Relaxed structures from a DFT study of an adlayer of SiH on Si-terminated NiSi2(111)

They can include metastable forms and reference structures, such as a clean host or a free molecule. Learned potentials proposed many of the starting structures, and made any amorphous part.

A slab (H9Ni36Si81), relaxed in rev-vdW-DF2 with the first 54 atoms held:
126
Lattice="11.5344 0 0 -5.7672 9.9891 0 0 0 27.5" pbc="T T F"
Si 0 2.22 6
Si 3.845 2.22 6
Si 7.69 2.22 6
Si -1.922 5.55 6
Si 1.922 5.55 6
Si 5.767 5.55 6
Si -3.845 8.879 6
Si 0 8.879 6
Si 3.845 8.879 6
Ni 1.922 1.11 6.785
Ni 5.767 1.11 6.785
Ni 9.612 1.11 6.785
Ni 0 4.44 6.785
Ni 3.845 4.44 6.785
Ni 7.69 4.44 6.785
Ni -1.922 7.769 6.785
Ni 1.922 7.769 6.785
Ni 5.767 7.769 6.785
Si 0 0 7.57
Si 3.845 0 7.57
Si 7.69 0 7.57
Si -1.922 3.33 7.57
Si 1.922 3.33 7.57
Si 5.767 3.33 7.57
Si -3.845 6.659 7.57
Si 0 6.659 7.57
Si 3.845 6.659 7.57
Si 1.922 1.11 9.139
Si 5.767 1.11 9.139
Si 9.612 1.11 9.139
Si 0 4.44 9.139
Si 3.845 4.44 9.139
Si 7.69 4.44 9.139
Si -1.922 7.769 9.139
Si 1.922 7.769 9.139
Si 5.767 7.769 9.139
Ni 0 0 9.924
Ni 3.845 0 9.924
Ni 7.69 0 9.924
Ni -1.922 3.33 9.924
Ni 1.922 3.33 9.924
Ni 5.767 3.33 9.924
Ni -3.845 6.659 9.924
Ni 0 6.659 9.924
Ni 3.845 6.659 9.924
Si 0 2.22 10.709
Si 3.845 2.22 10.709
Si 7.69 2.22 10.709
Si -1.922 5.55 10.709
Si 1.922 5.55 10.709
Si 5.767 5.55 10.709
Si -3.845 8.879 10.709
Si 0 8.879 10.709
Si 3.845 8.879 10.709
Si -1.897 3.316 12.296
Si 1.965 3.298 12.288
Si 5.804 3.304 12.274
Si -3.795 6.649 12.283
Si 0.042 6.628 12.281
Si 3.866 6.631 12.28
Si -5.736 9.987 12.285
Si -1.876 9.964 12.265
Si 1.95 9.963 12.274
Ni 5.808 5.526 13.026
Ni 0.035 8.845 13.035
Ni -3.792 8.88 13.034
Ni 3.873 8.852 13.032
Ni 0.03 2.227 13.079
Ni 3.911 2.175 13.053
Ni 7.699 2.181 13.065
Ni -1.869 5.544 13.068
Ni 1.953 5.506 13.055
Si 5.812 7.752 13.729
Si 1.96 1.106 13.831
Si 9.635 1.085 13.786
Si 3.896 4.411 13.801
Si 7.742 4.423 13.752
Si 5.815 1.041 13.898
Si 0.031 4.445 13.923
Si 1.954 7.739 13.851
Si -1.878 7.756 13.875
Si 3.944 2.186 15.413
Si 2.007 5.503 15.421
Si 5.842 5.528 15.432
Si 0.055 8.802 15.409
Si 3.917 8.846 15.436
Si -3.828 8.894 15.406
Si 7.74 2.194 15.477
Si 0.052 2.26 15.498
Si -1.814 5.598 15.529
Ni 9.669 1.097 16.032
Ni 7.789 4.435 15.978
Ni 5.849 7.75 15.958
Ni 1.962 1.133 16.124
Ni 3.933 4.404 16.07
Ni 2.019 7.73 16.141
Ni 5.852 1.052 16.227
Ni -1.942 7.844 16.181
Ni 0.068 4.484 16.263
Si -1.883 3.325 16.912
Si 2.087 3.277 16.945
Si 5.864 3.345 16.904
Si -3.811 6.635 16.878
Si 3.955 6.627 16.919
Si -5.716 9.955 16.855
Si 3.754 0.053 16.954
Si 2.038 9.893 17.059
Si 0.63 6.506 17.486
Si -1.013 7.962 18.292
Si 5.629 0.165 18.371
Si 1.047 4.518 18.558
Si 8.829 2.833 19.101
Si 6.672 3.795 19.076
Si 6.931 6.132 19.063
Si 4.796 7.127 19.071
Si 5.143 9.467 19.064
Si 8.786 0.477 19.172
H 5.571 0.986 19.619
H 0.122 3.934 19.583
H -1.756 7.649 19.555
H 5.807 3.361 20.232
H -3.771 6.607 20.221
H 3.94 6.68 20.23
H -5.457 9.913 20.158
H -1.932 3.398 20.259
H 2.271 9.951 20.38

A slab (H9Ni36Si81), relaxed in rev-vdW-DF2 with the first 54 atoms held:
126
Lattice="11.5344 0 0 -5.7672 9.9891 0 0 0 27.5" pbc="T T F"
Si 0 2.22 6
Si 3.845 2.22 6
Si 7.69 2.22 6
Si -1.922 5.55 6
Si 1.922 5.55 6
Si 5.767 5.55 6
Si -3.845 8.879 6
Si 0 8.879 6
Si 3.845 8.879 6
Ni 1.922 1.11 6.785
Ni 5.767 1.11 6.785
Ni 9.612 1.11 6.785
Ni 0 4.44 6.785
Ni 3.845 4.44 6.785
Ni 7.69 4.44 6.785
Ni -1.922 7.769 6.785
Ni 1.922 7.769 6.785
Ni 5.767 7.769 6.785
Si 0 0 7.57
Si 3.845 0 7.57
Si 7.69 0 7.57
Si -1.922 3.33 7.57
Si 1.922 3.33 7.57
Si 5.767 3.33 7.57
Si -3.845 6.659 7.57
Si 0 6.659 7.57
Si 3.845 6.659 7.57
Si 1.922 1.11 9.139
Si 5.767 1.11 9.139
Si 9.612 1.11 9.139
Si 0 4.44 9.139
Si 3.845 4.44 9.139
Si 7.69 4.44 9.139
Si -1.922 7.769 9.139
Si 1.922 7.769 9.139
Si 5.767 7.769 9.139
Ni 0 0 9.924
Ni 3.845 0 9.924
Ni 7.69 0 9.924
Ni -1.922 3.33 9.924
Ni 1.922 3.33 9.924
Ni 5.767 3.33 9.924
Ni -3.845 6.659 9.924
Ni 0 6.659 9.924
Ni 3.845 6.659 9.924
Si 0 2.22 10.709
Si 3.845 2.22 10.709
Si 7.69 2.22 10.709
Si -1.922 5.55 10.709
Si 1.922 5.55 10.709
Si 5.767 5.55 10.709
Si -3.845 8.879 10.709
Si 0 8.879 10.709
Si 3.845 8.879 10.709
Si -1.884 3.333 12.293
Si 1.965 3.325 12.256
Si 5.801 3.304 12.275
Si -3.814 6.638 12.29
Si 3.864 6.638 12.261
Si 0.026 6.671 12.287
Si -5.723 9.973 12.274
Si -1.907 9.974 12.281
Si 1.95 9.979 12.271
Ni 0.057 2.222 13.011
Ni 1.94 5.532 13.047
Ni 3.875 8.864 13.011
Ni 3.88 2.212 13.061
Ni 7.725 2.189 13.08
Ni 5.765 5.518 13.062
Ni -1.871 5.562 13.1
Ni -3.82 8.842 13.115
Ni 0.023 8.908 13.07
Si 7.727 4.426 13.741
Si 1.955 1.094 13.841
Si 9.677 1.092 13.774
Si 5.766 7.731 13.818
Si 1.955 7.757 13.821
Si 5.804 1.125 13.896
Si 0.037 4.421 13.89
Si 3.848 4.432 13.872
Si -1.86 7.766 13.91
Si 0.073 2.171 15.366
Si 3.887 2.209 15.404
Si 1.943 5.53 15.399
Si 5.792 5.472 15.441
Si 0.092 8.926 15.415
Si 3.917 8.854 15.357
Si 7.786 2.176 15.481
Si -1.764 5.553 15.542
Si -3.843 8.798 15.485
Ni 9.755 1.048 16.029
Ni 7.797 4.427 15.97
Ni 5.744 7.664 16.124
Ni 1.996 7.772 16.11
Ni 1.963 1.04 16.164
Ni 0.086 4.311 16.213
Ni 3.868 4.386 16.216
Ni 5.817 1.15 16.266
Ni -1.771 7.784 16.273
Si 3.834 0.024 16.841
Si -3.726 6.599 16.84
Si 9.654 3.249 16.911
Si 2.124 9.953 16.914
Si 1.962 3.173 16.998
Si 5.885 3.401 16.963
Si 3.81 6.672 17.025
Si -5.709 9.953 17.023
Si 0.216 7.045 17.346
Si 0.705 4.974 18.335
Si 3.067 4.849 18.389
Si 5.435 8.046 18.465
Si 5.484 0.818 18.602
Si -1.132 8.562 18.567
Si 7.758 0.758 19.13
Si 8.682 2.949 19.074
Si 6.639 4.131 19.109
Si 7.052 6.461 19.073
H 4.279 8.436 19.345
H 4.475 1.634 19.367
H 3.747 4.415 19.646
H 0.055 4.52 19.605
H -2.042 8.153 19.678
H -3.591 6.779 20.239
H 9.575 3.164 20.265
H 5.845 3.71 20.319
H 2.411 9.876 20.283

A slab (H9Ni36Si81), relaxed in rev-vdW-DF2 with the first 54 atoms held:
126
Lattice="11.5344 0 0 -5.7672 9.9891 0 0 0 27.5" pbc="T T F"
Si 0 2.22 6
Si 3.845 2.22 6
Si 7.69 2.22 6
Si -1.922 5.55 6
Si 1.922 5.55 6
Si 5.767 5.55 6
Si -3.845 8.879 6
Si 0 8.879 6
Si 3.845 8.879 6
Ni 1.922 1.11 6.785
Ni 5.767 1.11 6.785
Ni 9.612 1.11 6.785
Ni 0 4.44 6.785
Ni 3.845 4.44 6.785
Ni 7.69 4.44 6.785
Ni -1.922 7.769 6.785
Ni 1.922 7.769 6.785
Ni 5.767 7.769 6.785
Si 0 0 7.57
Si 3.845 0 7.57
Si 7.69 0 7.57
Si -1.922 3.33 7.57
Si 1.922 3.33 7.57
Si 5.767 3.33 7.57
Si -3.845 6.659 7.57
Si 0 6.659 7.57
Si 3.845 6.659 7.57
Si 1.922 1.11 9.139
Si 5.767 1.11 9.139
Si 9.612 1.11 9.139
Si 0 4.44 9.139
Si 3.845 4.44 9.139
Si 7.69 4.44 9.139
Si -1.922 7.769 9.139
Si 1.922 7.769 9.139
Si 5.767 7.769 9.139
Ni 0 0 9.924
Ni 3.845 0 9.924
Ni 7.69 0 9.924
Ni -1.922 3.33 9.924
Ni 1.922 3.33 9.924
Ni 5.767 3.33 9.924
Ni -3.845 6.659 9.924
Ni 0 6.659 9.924
Ni 3.845 6.659 9.924
Si 0 2.22 10.709
Si 3.845 2.22 10.709
Si 7.69 2.22 10.709
Si -1.922 5.55 10.709
Si 1.922 5.55 10.709
Si 5.767 5.55 10.709
Si -3.845 8.879 10.709
Si 0 8.879 10.709
Si 3.845 8.879 10.709
Si -1.889 3.31 12.286
Si 1.939 3.325 12.281
Si 5.776 3.311 12.286
Si -3.811 6.64 12.286
Si 3.854 6.641 12.286
Si 0.017 6.654 12.281
Si -5.734 9.969 12.286
Si -1.906 9.984 12.281
Si 1.932 9.97 12.286
Ni 0.042 2.197 13.045
Ni 3.844 2.215 13.034
Ni 7.698 2.198 13.048
Ni -1.88 5.526 13.045
Ni 1.921 5.545 13.034
Ni 5.776 5.527 13.048
Ni -3.803 8.856 13.045
Ni -0.001 8.874 13.034
Ni 3.853 8.857 13.048
Si 9.648 1.098 13.769
Si 7.726 4.428 13.769
Si 5.803 7.758 13.769
Si 1.957 1.077 13.908
Si 5.759 1.104 13.852
Si 0.035 4.406 13.908
Si 3.837 4.434 13.852
Si -1.888 7.736 13.909
Si 1.914 7.763 13.852
Si 3.866 2.216 15.425
Si 1.944 5.545 15.426
Si 0.022 8.875 15.425
Si 0.117 2.17 15.484
Si 7.761 2.189 15.457
Si -1.805 5.5 15.484
Si 5.839 5.519 15.457
Si -3.728 8.829 15.484
Si 3.916 8.849 15.457
Ni 9.71 1.088 15.996
Ni 7.788 4.417 15.995
Ni 5.865 7.747 15.995
Ni 5.833 1.118 16.12
Ni 3.91 4.448 16.12
Ni 1.988 7.777 16.12
Ni 2.001 1.005 16.208
Ni 0.079 4.335 16.208
Ni -1.845 7.665 16.208
Si 7.754 0.006 16.904
Si -1.87 3.276 16.917
Si 5.832 3.335 16.904
Si -3.793 6.606 16.918
Si 3.909 6.666 16.904
Si -5.715 9.936 16.917
Si 4.175 0.666 17.596
Si 2.254 3.998 17.597
Si 0.331 7.327 17.598
Si 2.337 1.812 18.337
Si 0.415 5.141 18.338
Si -1.506 8.471 18.339
Si 8.542 0.449 19.078
Si 8.765 2.795 19.079
Si 6.619 3.777 19.077
Si 6.842 6.123 19.079
Si 4.696 7.108 19.077
Si 4.921 9.454 19.079
H 1.656 1.37 19.594
H -0.265 4.7 19.596
H -2.189 8.03 19.596
H 5.749 3.271 20.203
H 3.826 6.603 20.203
H 1.905 9.932 20.204
H 9.582 3.256 20.254
H 7.659 6.584 20.255
H 5.738 9.914 20.254

A slab (H11Ni36Si83), relaxed in rev-vdW-DF2 with the first 54 atoms held:
130
Lattice="11.5344 0 0 -5.7672 9.9891 0 0 0 27.5" pbc="T T F"
Si 0 2.22 6
Si 3.845 2.22 6
Si 7.69 2.22 6
Si -1.922 5.55 6
Si 1.922 5.55 6
Si 5.767 5.55 6
Si -3.845 8.879 6
Si 0 8.879 6
Si 3.845 8.879 6
Ni 1.922 1.11 6.785
Ni 5.767 1.11 6.785
Ni 9.612 1.11 6.785
Ni 0 4.44 6.785
Ni 3.845 4.44 6.785
Ni 7.69 4.44 6.785
Ni -1.922 7.769 6.785
Ni 1.922 7.769 6.785
Ni 5.767 7.769 6.785
Si 0 0 7.57
Si 3.845 0 7.57
Si 7.69 0 7.57
Si -1.922 3.33 7.57
Si 1.922 3.33 7.57
Si 5.767 3.33 7.57
Si -3.845 6.659 7.57
Si 0 6.659 7.57
Si 3.845 6.659 7.57
Si 1.922 1.11 9.139
Si 5.767 1.11 9.139
Si 9.612 1.11 9.139
Si 0 4.44 9.139
Si 3.845 4.44 9.139
Si 7.69 4.44 9.139
Si -1.922 7.769 9.139
Si 1.922 7.769 9.139
Si 5.767 7.769 9.139
Ni 0 0 9.924
Ni 3.845 0 9.924
Ni 7.69 0 9.924
Ni -1.922 3.33 9.924
Ni 1.922 3.33 9.924
Ni 5.767 3.33 9.924
Ni -3.845 6.659 9.924
Ni 0 6.659 9.924
Ni 3.845 6.659 9.924
Si 0 2.22 10.709
Si 3.845 2.22 10.709
Si 7.69 2.22 10.709
Si -1.922 5.55 10.709
Si 1.922 5.55 10.709
Si 5.767 5.55 10.709
Si -3.845 8.879 10.709
Si 0 8.879 10.709
Si 3.845 8.879 10.709
Si -1.899 3.308 12.285
Si 1.922 3.312 12.283
Si 5.807 3.309 12.264
Si -3.8 6.638 12.253
Si 0.026 6.65 12.285
Si 3.864 6.653 12.273
Si -1.901 9.971 12.27
Si 1.942 9.975 12.301
Si 5.771 9.96 12.271
Ni 3.863 2.216 13.005
Ni 1.948 5.544 13.033
Ni 5.812 5.542 13.014
Ni -3.837 8.853 13.04
Ni -0.002 2.164 13.056
Ni 7.714 2.209 13.119
Ni -1.891 5.535 13.094
Ni 0.008 8.872 13.1
Ni 3.867 8.859 13.123
Si 1.946 1.091 13.821
Si 0.051 4.389 13.803
Si 3.873 4.434 13.806
Si -1.92 7.748 13.848
Si 5.751 1.119 13.884
Si 9.637 1.079 13.939
Si 7.725 4.442 13.878
Si 1.945 7.726 13.876
Si 5.796 7.747 13.871
Si 3.81 2.219 15.349
Si 5.861 5.556 15.321
Si 1.976 5.42 15.424
Si -3.82 8.848 15.374
Si -0.014 8.868 15.447
Si 0.011 2.092 15.454
Si 7.765 2.232 15.475
Si -1.785 5.479 15.46
Si 3.892 8.835 15.483
Ni 1.969 1.037 16.111
Ni 0.105 4.285 16.065
Ni 4.004 4.469 16.084
Ni 5.779 1.127 16.237
Ni 7.794 4.461 16.237
Ni -1.891 7.745 16.174
Ni 1.932 7.698 16.201
Ni 5.832 7.736 16.231
Ni 9.623 1.044 16.357
Si 1.842 9.94 16.837
Si 5.794 3.33 16.93
Si 0.081 6.473 16.929
Si -1.821 3.321 17.04
Si 3.799 6.581 17.012
Si -3.767 6.655 17.002
Si -5.604 9.927 17.042
Si -1.984 9.947 17.092
Si 1.529 2.982 17.407
Si 3.622 3.584 18.196
Si 4.887 1.557 18.408
Si 6.877 4.799 18.391
Si 5.667 6.796 18.371
Si 2.49 8.248 18.442
Si -2.315 7.859 18.536
Si 9.21 0.445 18.67
Si -0.734 6.243 19.156
Si -1.337 3.945 19.298
Si -0.117 0.403 19.365
H 8.241 1.257 19.493
Si 0.556 2.613 19.518
H 3.769 4.403 19.451
H 1.479 7.961 19.509
H -3.305 8.528 19.454
H 5.693 1.289 19.642
H 5.718 7.573 19.641
H 7.5 4.438 19.691
H 0.129 6.572 20.339
H 9.224 3.684 20.411
H -5.465 9.483 20.485
H 1.478 2.904 20.669

A slab (H11Ni36Si83), relaxed in rev-vdW-DF2 with the first 54 atoms held:
130
Lattice="11.5344 0 0 -5.7672 9.9891 0 0 0 27.5" pbc="T T F"
Si 0 2.22 6
Si 3.845 2.22 6
Si 7.69 2.22 6
Si -1.922 5.55 6
Si 1.922 5.55 6
Si 5.767 5.55 6
Si -3.845 8.879 6
Si 0 8.879 6
Si 3.845 8.879 6
Ni 1.922 1.11 6.785
Ni 5.767 1.11 6.785
Ni 9.612 1.11 6.785
Ni 0 4.44 6.785
Ni 3.845 4.44 6.785
Ni 7.69 4.44 6.785
Ni -1.922 7.769 6.785
Ni 1.922 7.769 6.785
Ni 5.767 7.769 6.785
Si 0 0 7.57
Si 3.845 0 7.57
Si 7.69 0 7.57
Si -1.922 3.33 7.57
Si 1.922 3.33 7.57
Si 5.767 3.33 7.57
Si -3.845 6.659 7.57
Si 0 6.659 7.57
Si 3.845 6.659 7.57
Si 1.922 1.11 9.139
Si 5.767 1.11 9.139
Si 9.612 1.11 9.139
Si 0 4.44 9.139
Si 3.845 4.44 9.139
Si 7.69 4.44 9.139
Si -1.922 7.769 9.139
Si 1.922 7.769 9.139
Si 5.767 7.769 9.139
Ni 0 0 9.924
Ni 3.845 0 9.924
Ni 7.69 0 9.924
Ni -1.922 3.33 9.924
Ni 1.922 3.33 9.924
Ni 5.767 3.33 9.924
Ni -3.845 6.659 9.924
Ni 0 6.659 9.924
Ni 3.845 6.659 9.924
Si 0 2.22 10.709
Si 3.845 2.22 10.709
Si 7.69 2.22 10.709
Si -1.922 5.55 10.709
Si 1.922 5.55 10.709
Si 5.767 5.55 10.709
Si -3.845 8.879 10.709
Si 0 8.879 10.709
Si 3.845 8.879 10.709
Si -1.889 3.312 12.29
Si 1.952 3.307 12.267
Si 5.788 3.302 12.28
Si 0.037 6.641 12.264
Si 3.86 6.624 12.272
Si -3.817 6.655 12.275
Si -5.746 9.964 12.286
Si -1.862 9.985 12.287
Si 1.945 9.954 12.282
Ni 5.793 5.528 13.028
Ni -1.889 5.556 13.034
Ni -3.791 8.887 13.026
Ni 0.045 2.2 13.054
Ni 3.861 2.223 13.11
Ni 7.721 2.193 13.055
Ni 1.937 5.512 13.072
Ni 0.052 8.828 13.117
Ni 3.855 8.826 13.058
Si 5.801 1.092 13.829
Si 9.649 1.071 13.772
Si 7.719 4.426 13.767
Si 5.814 7.751 13.792
Si 1.95 1.096 13.892
Si 0.003 4.407 13.854
Si 3.883 4.449 13.873
Si 1.971 7.704 13.925
Si -1.9 7.757 13.878
Si -0.017 2.132 15.429
Si 1.92 5.449 15.4
Si -1.935 5.532 15.384
Si 5.821 5.534 15.41
Si -3.783 8.883 15.373
Si 3.886 2.25 15.471
Si 7.741 2.186 15.453
Si 0.101 8.846 15.473
Si 3.854 8.775 15.454
Ni 9.65 1.009 16.025
Ni 7.749 4.431 16.023
Ni 5.828 1.095 16.118
Ni 5.879 7.765 16.059
Ni -0.066 4.34 16.186
Ni 3.924 4.488 16.223
Ni 1.948 1.078 16.27
Ni 1.976 7.604 16.337
Ni -1.896 7.773 16.25
Si -0.057 6.573 16.834
Si 1.876 3.266 16.928
Si 5.868 3.314 16.944
Si 4.026 0.071 16.965
Si 9.559 3.203 16.957
Si 7.668 6.578 17.024
Si 1.98 9.936 16.954
Si 5.726 9.896 17.03
Si 4.036 6.696 17.097
Si 2.052 0.26 18.412
Si 3.037 4.635 18.364
Si -2.538 8.244 18.408
Si 1.606 6.512 18.519
Si -0.253 4.798 18.584
H -1.613 5.526 18.718
Si 8.734 2.713 19.148
Si 8.434 0.385 19.161
Si 6.603 3.697 19.156
Si 6.929 6.039 19.242
Si 4.868 9.528 19.244
Si 4.877 7.184 19.288
H 2.162 1.131 19.624
H 3.656 4.144 19.632
H -1.686 7.949 19.604
H 1.626 7.392 19.728
H 9.555 3.146 20.331
H 5.765 3.158 20.289
H 1.781 9.914 20.292
H 11.362 0.153 20.411
H 7.799 6.394 20.418
H 4.065 6.71 20.47

A slab (H11Ni36Si83), relaxed in rev-vdW-DF2 with the first 54 atoms held:
130
Lattice="11.5344 0 0 -5.7672 9.9891 0 0 0 27.5" pbc="T T F"
Si 0 2.22 6
Si 3.845 2.22 6
Si 7.69 2.22 6
Si -1.922 5.55 6
Si 1.922 5.55 6
Si 5.767 5.55 6
Si -3.845 8.879 6
Si 0 8.879 6
Si 3.845 8.879 6
Ni 1.922 1.11 6.785
Ni 5.767 1.11 6.785
Ni 9.612 1.11 6.785
Ni 0 4.44 6.785
Ni 3.845 4.44 6.785
Ni 7.69 4.44 6.785
Ni -1.922 7.769 6.785
Ni 1.922 7.769 6.785
Ni 5.767 7.769 6.785
Si 0 0 7.57
Si 3.845 0 7.57
Si 7.69 0 7.57
Si -1.922 3.33 7.57
Si 1.922 3.33 7.57
Si 5.767 3.33 7.57
Si -3.845 6.659 7.57
Si 0 6.659 7.57
Si 3.845 6.659 7.57
Si 1.922 1.11 9.139
Si 5.767 1.11 9.139
Si 9.612 1.11 9.139
Si 0 4.44 9.139
Si 3.845 4.44 9.139
Si 7.69 4.44 9.139
Si -1.922 7.769 9.139
Si 1.922 7.769 9.139
Si 5.767 7.769 9.139
Ni 0 0 9.924
Ni 3.845 0 9.924
Ni 7.69 0 9.924
Ni -1.922 3.33 9.924
Ni 1.922 3.33 9.924
Ni 5.767 3.33 9.924
Ni -3.845 6.659 9.924
Ni 0 6.659 9.924
Ni 3.845 6.659 9.924
Si 0 2.22 10.709
Si 3.845 2.22 10.709
Si 7.69 2.22 10.709
Si -1.922 5.55 10.709
Si 1.922 5.55 10.709
Si 5.767 5.55 10.709
Si -3.845 8.879 10.709
Si 0 8.879 10.709
Si 3.845 8.879 10.709
Si -1.879 3.325 12.294
Si 1.956 3.317 12.265
Si 5.792 3.294 12.275
Si -3.81 6.632 12.29
Si 0.041 6.639 12.271
Si 3.865 6.634 12.269
Si -5.749 9.983 12.286
Si -1.887 9.965 12.268
Si 1.94 9.971 12.273
Ni 5.777 5.513 13.033
Ni 3.848 8.846 13.042
Ni -3.823 8.867 13.026
Ni 0.056 2.226 13.075
Ni 3.861 2.19 13.067
Ni 7.73 2.201 13.058
Ni 1.959 5.523 13.08
Ni -1.861 5.552 13.093
Ni 0.03 8.845 13.084
Si 5.812 1.093 13.822
Si 9.66 1.085 13.767
Si 7.72 4.43 13.778
Si 5.783 7.739 13.79
Si 1.949 1.078 13.881
Si 0.043 4.429 13.902
Si 3.879 4.414 13.87
Si 1.957 7.738 13.867
Si -1.915 7.772 13.881
Si 3.931 2.184 15.392
Si 1.977 5.525 15.409
Si 5.814 5.503 15.416
Si 3.869 8.84 15.423
Si -3.84 8.864 15.372
Si 0.04 8.858 15.43
Si 0.044 2.21 15.453
Si 7.78 2.197 15.454
Si -1.887 5.526 15.473
Ni 9.721 1.071 16.018
Ni 7.759 4.435 16.037
Ni 5.844 1.103 16.124
Ni 5.809 7.74 16.058
Ni 3.912 4.412 16.226
Ni 1.986 7.734 16.215
Ni 1.95 1.054 16.256
Ni 0.085 4.448 16.302
Ni -1.973 7.79 16.255
Si 2.001 3.238 16.835
Si 7.783 0.029 16.935
Si -1.889 3.281 16.93
Si -0.101 6.701 16.897
Si 4.036 0.096 17.008
Si 5.895 3.302 16.986
Si 3.934 6.638 17.04
Si 7.609 6.585 17.026
Si 5.713 9.873 17.027
Si 2.01 0.263 18.408
Si 1.631 6.986 18.38
Si -2.578 8.257 18.417
Si 3.625 4 18.57
Si 1.216 4.681 18.555
H 3.702 2.474 18.724
Si 8.505 0.491 19.138
Si 8.861 2.817 19.111
Si 6.678 3.707 19.198
Si 6.853 6.051 19.248
Si 4.836 9.411 19.227
Si 4.723 7.049 19.257
H 1.997 1.117 19.634
H 1.578 7.82 19.62
H -1.755 7.91 19.619
H 0.385 4.25 19.724
H 7.575 0.127 20.27
H -1.812 3.273 20.258
H 5.955 3.106 20.379
H 7.678 6.509 20.424
H 5.608 9.927 20.414
H 3.914 6.619 20.457

A slab (H11Ni36Si83), relaxed in rev-vdW-DF2 with the first 54 atoms held:
130
Lattice="11.5344 0 0 -5.7672 9.9891 0 0 0 27.5" pbc="T T F"
Si 0 2.22 6
Si 3.845 2.22 6
Si 7.69 2.22 6
Si -1.922 5.55 6
Si 1.922 5.55 6
Si 5.767 5.55 6
Si -3.845 8.879 6
Si 0 8.879 6
Si 3.845 8.879 6
Ni 1.922 1.11 6.785
Ni 5.767 1.11 6.785
Ni 9.612 1.11 6.785
Ni 0 4.44 6.785
Ni 3.845 4.44 6.785
Ni 7.69 4.44 6.785
Ni -1.922 7.769 6.785
Ni 1.922 7.769 6.785
Ni 5.767 7.769 6.785
Si 0 0 7.57
Si 3.845 0 7.57
Si 7.69 0 7.57
Si -1.922 3.33 7.57
Si 1.922 3.33 7.57
Si 5.767 3.33 7.57
Si -3.845 6.659 7.57
Si 0 6.659 7.57
Si 3.845 6.659 7.57
Si 1.922 1.11 9.139
Si 5.767 1.11 9.139
Si 9.612 1.11 9.139
Si 0 4.44 9.139
Si 3.845 4.44 9.139
Si 7.69 4.44 9.139
Si -1.922 7.769 9.139
Si 1.922 7.769 9.139
Si 5.767 7.769 9.139
Ni 0 0 9.924
Ni 3.845 0 9.924
Ni 7.69 0 9.924
Ni -1.922 3.33 9.924
Ni 1.922 3.33 9.924
Ni 5.767 3.33 9.924
Ni -3.845 6.659 9.924
Ni 0 6.659 9.924
Ni 3.845 6.659 9.924
Si 0 2.22 10.709
Si 3.845 2.22 10.709
Si 7.69 2.22 10.709
Si -1.922 5.55 10.709
Si 1.922 5.55 10.709
Si 5.767 5.55 10.709
Si -3.845 8.879 10.709
Si 0 8.879 10.709
Si 3.845 8.879 10.709
Si -1.888 3.317 12.289
Si 1.96 3.316 12.264
Si 5.785 3.305 12.282
Si -3.827 6.643 12.284
Si 0.022 6.647 12.268
Si 3.851 6.63 12.274
Si -5.729 9.961 12.275
Si -1.866 9.985 12.289
Si 1.943 9.962 12.284
Ni 0.058 2.191 13.021
Ni -1.892 5.554 13.044
Ni 3.87 8.848 13.034
Ni -3.788 8.873 13.044
Ni 3.863 2.227 13.112
Ni 7.723 2.201 13.051
Ni 1.919 5.526 13.07
Ni 5.766 5.523 13.053
Ni 0.043 8.835 13.115
Si 5.806 1.092 13.832
Si 9.656 1.085 13.768
Si -0.004 4.402 13.848
Si 7.713 4.432 13.78
Si 5.803 7.754 13.805
Si 1.958 1.089 13.889
Si 3.846 4.452 13.906
Si -1.891 7.746 13.899
Si 1.982 7.734 13.887
Si 0.031 2.142 15.368
Si 7.731 2.185 15.446
Si -1.955 5.501 15.417
Si 1.877 5.499 15.404
Si 5.769 5.539 15.436
Si -3.765 8.87 15.393
Si 3.899 8.854 15.416
Si 3.913 2.239 15.471
Si 0.098 8.802 15.485
Ni 9.68 1.084 16.019
Ni 7.691 4.427 16.035
Ni 5.839 1.071 16.12
Ni 5.868 7.786 16.078
Ni -0.072 4.347 16.166
Ni 2.048 7.707 16.24
Ni 1.992 1.077 16.267
Ni 3.834 4.495 16.277
Ni -1.892 7.726 16.273
Si 5.815 3.308 16.944
Si -0.036 6.544 16.932
Si 2.016 9.988 16.943
Si 4.043 0.041 16.974
Si 9.527 3.237 16.995
Si 1.86 3.26 16.968
Si 7.643 6.578 17.04
Si 5.739 9.951 17.035
Si 4.022 6.737 17.119
Si 2.08 0.274 18.418
Si 2.922 4.779 18.409
Si 1.711 6.812 18.381
Si -2.559 8.223 18.418
Si -0.014 3.35 18.476
Si 8.469 0.448 19.156
Si 8.641 2.787 19.186
Si 6.479 3.697 19.166
Si 6.88 6.024 19.247
H -0.09 4.613 19.323
Si 4.88 7.245 19.309
Si 4.911 9.598 19.254
H 2.255 1.147 19.621
H 1.664 7.625 19.634
H -1.737 7.888 19.625
H 3.568 4.311 19.673
H 5.633 3.164 20.296
H 1.81 9.964 20.277
H 11.404 0.184 20.44
H 9.39 3.288 20.393
H 7.791 6.317 20.41
H 4.056 6.791 20.492
